Relaxed crystal structures

CdAlSbTe (R3m), relaxed in HSEsol:
{"group": "R3m", "cell": {"a": 4.421, "c": 22.01}, "sites": [["Cd", "3a", 0, 0, 0], ["Al", "3a", 0, 0, 0.495], ["Sb", "3a", 0, 0, 0.1253], ["Te", "3a", 0, 0, 0.6149]]}

In5SnSb3Te (P1), relaxed in HSEsol:
{"group": "P1", "cell": {"a": 6.504, "b": 7.977, "c": 7.962, "alpha": 80.26, "beta": 65.88, "gamma": 65.93}, "sites": [["In", "1a", 0, 0, 0], ["In", "1a", 0.1789, 0.4053, 0.2016], ["In", "1a", 0.3917, 0.8078, 0.3861], ["In", "1a", 0.6009, 0.1962, 0.5764], ["In", "1a", 0.7977, 0.6154, 0.7848], ["Sn", "1a", 0.049, 0.104, 0.2904], ["Sb", "1a", 0.2485, 0.505, 0.491], ["Sb", "1a", 0.437, 0.904, 0.69], ["Sb", "1a", 0.8445, 0.7043, 0.0888], ["Te", "1a", 0.6416, 0.3075, 0.8887]]}

HgGa4Sb4Te (R3m), relaxed in HSEsol:
{"group": "R3m", "cell": {"a": 4.336, "c": 53.676}, "sites": [["Hg", "3a", 0, 0, 0], ["Ga", "3a", 0, 0, 0.1963], ["Ga", "3a", 0, 0, 0.3995], ["Ga", "3a", 0, 0, 0.5945], ["Ga", "3a", 0, 0, 0.7979], ["Sb", "3a", 0, 0, 0.0503], ["Sb", "3a", 0, 0, 0.2455], ["Sb", "3a", 0, 0, 0.4486], ["Sb", "3a", 0, 0, 0.847], ["Te", "3a", 0, 0, 0.6432]]}

ZnAlSbTe (R3m), relaxed in HSEsol:
{"group": "R3m", "cell": {"a": 4.314, "c": 21.119}, "sites": [["Zn", "3a", 0, 0, 0], ["Al", "3a", 0, 0, 0.4971], ["Sb", "3a", 0, 0, 0.1232], ["Te", "3a", 0, 0, 0.6225]]}

GaAlSb2 (R3m), relaxed in HSEsol:
{"group": "R3m", "cell": {"a": 4.315, "c": 21.148}, "sites": [["Ga", "3a", 0, 0, 0], ["Al", "3a", 0, 0, 0.4998], ["Sb", "3a", 0, 0, 0.1246], ["Sb", "3a", 0, 0, 0.6253]]}

GaAlSb2 (I-42d), relaxed in HSEsol:
{"group": "I-42d", "cell": {"a": 6.106, "c": 12.187}, "sites": [["Ga", "4a", 0, 0, 0], ["Al", "4b", 0, 0, 0.5], ["Sb", "8d", 0.2474, 0.25, 0.125]]}
